Relaxed crystal structures

Li5US5 (C2/m), relaxed in r2SCAN:
{"group": "C2/m", "cell": {"a": 12.111, "b": 5.259, "c": 7.362, "beta": 109.87}, "sites": [["Li", "2a", 0, 0, 0], ["Li", "4i", 0.3054, 0, 0.177], ["Li", "4i", 0.3099, 0, 0.6334], ["U", "2c", 0, 0, 0.5], ["S", "2d", 0, 0.5, 0.5], ["S", "4i", 0.1503, 0, 0.3191], ["S", "4i", 0.1683, 0, 0.8279]]}

Li2TiS3 (C2/m), relaxed in r2SCAN:
{"group": "C2/m", "cell": {"a": 6.176, "b": 10.697, "c": 6.316, "beta": 109.21}, "sites": [["Ti", "4g", 0, 0.1678, 0], ["Li", "2b", 0, 0.5, 0], ["Li", "2c", 0, 0, 0.5], ["Li", "4h", 0, 0.6629, 0.5], ["S", "4i", 0.2254, 0, 0.2343], ["S", "8j", 0.2545, 0.3236, 0.2326]]}

Li2TiS3 (P-1), relaxed in r2SCAN:
{"group": "P-1", "cell": {"a": 6.176, "b": 6.178, "c": 6.319, "alpha": 99.47, "beta": 99.48, "gamma": 120.01}, "sites": [["Ti", "2i", 0.8365, 0.172, 0.0135], ["Li", "1e", 0.5, 0.5, 0], ["Li", "1b", 0, 0, 0.5], ["Li", "2i", 0.3352, 0.6612, 0.5002], ["S", "2i", 0.2262, 0.2249, 0.2344], ["S", "2i", 0.9313, 0.5795, 0.2324], ["S", "2i", 0.5765, 0.9302, 0.2327]]}

Li2ZrS3 (C2/m), relaxed in r2SCAN:
{"group": "C2/m", "cell": {"a": 6.421, "b": 11.112, "c": 6.435, "beta": 109.56}, "sites": [["Zr", "4g", 0, 0.167, 0], ["Li", "2b", 0, 0.5, 0], ["Li", "2c", 0, 0, 0.5], ["Li", "4h", 0, 0.6664, 0.5], ["S", "4i", 0.2352, 0, 0.2443], ["S", "8j", 0.2534, 0.3274, 0.2412]]}

Li4Ti3S8 (R-3m), relaxed in r2SCAN:
{"group": "R-3m", "cell": {"a": 7.027, "c": 18.013}, "sites": [["Li", "3a", 0, 0, 0], ["Ti", "9e", 0.5, 0, 0], ["Li", "9d", 0.5, 0, 0.5], ["S", "6c", 0, 0, 0.2543], ["S", "18h", 0.4932, 0.5068, 0.2576]]}

Li2TiS3 (R-3), relaxed in r2SCAN:
{"group": "R-3", "cell": {"a": 6.117, "c": 18.145}, "sites": [["Li", "3a", 0, 0, 0], ["Li", "3b", 0, 0, 0.5], ["Li", "6c", 0, 0, 0.1605], ["Ti", "6c", 0, 0, 0.3321], ["S", "18f", 0.3512, 0.0006, 0.0777]]}

Li2TiS3 (R-3), relaxed in HSE06:
{"group": "R-3", "cell": {"a": 6.093, "c": 18.106}, "sites": [["Li", "3a", 0, 0, 0], ["Li", "3b", 0, 0, 0.5], ["Li", "6c", 0, 0, 0.1604], ["Ti", "6c", 0, 0, 0.3323], ["S", "18f", 0.3522, 0.0006, 0.0774]]}

Li2TiS3 (C2/c), relaxed in r2SCAN:
{"group": "C2/c", "cell": {"a": 6.174, "b": 10.694, "c": 12.109, "beta": 99.88}, "sites": [["Li", "8f", 0.2446, 0.0817, 0.0002], ["Li", "4d", 0.25, 0.25, 0.5], ["Li", "4e", 0, 0.0837, 0.25], ["Ti", "4e", 0, 0.4167, 0.25], ["Ti", "4e", 0, 0.7488, 0.25], ["S", "8f", 0.1378, 0.2605, 0.1337], ["S", "8f", 0.1083, 0.5838, 0.1337], ["S", "8f", 0.1369, 0.9076, 0.1328]]}

Li2TiS3 (Fddd), relaxed in r2SCAN:
{"group": "Fddd", "origin": 2, "cell": {"a": 7.219, "b": 10.153, "c": 21.415}, "sites": [["Ti", "16g", 0.125, 0.125, 0.7092], ["Li", "16g", 0.125, 0.125, 0.0442], ["Li", "16g", 0.125, 0.125, 0.873], ["S", "16e", 0.8545, 0.125, 0.125], ["S", "32h", 0.6295, 0.365, 0.0366]]}
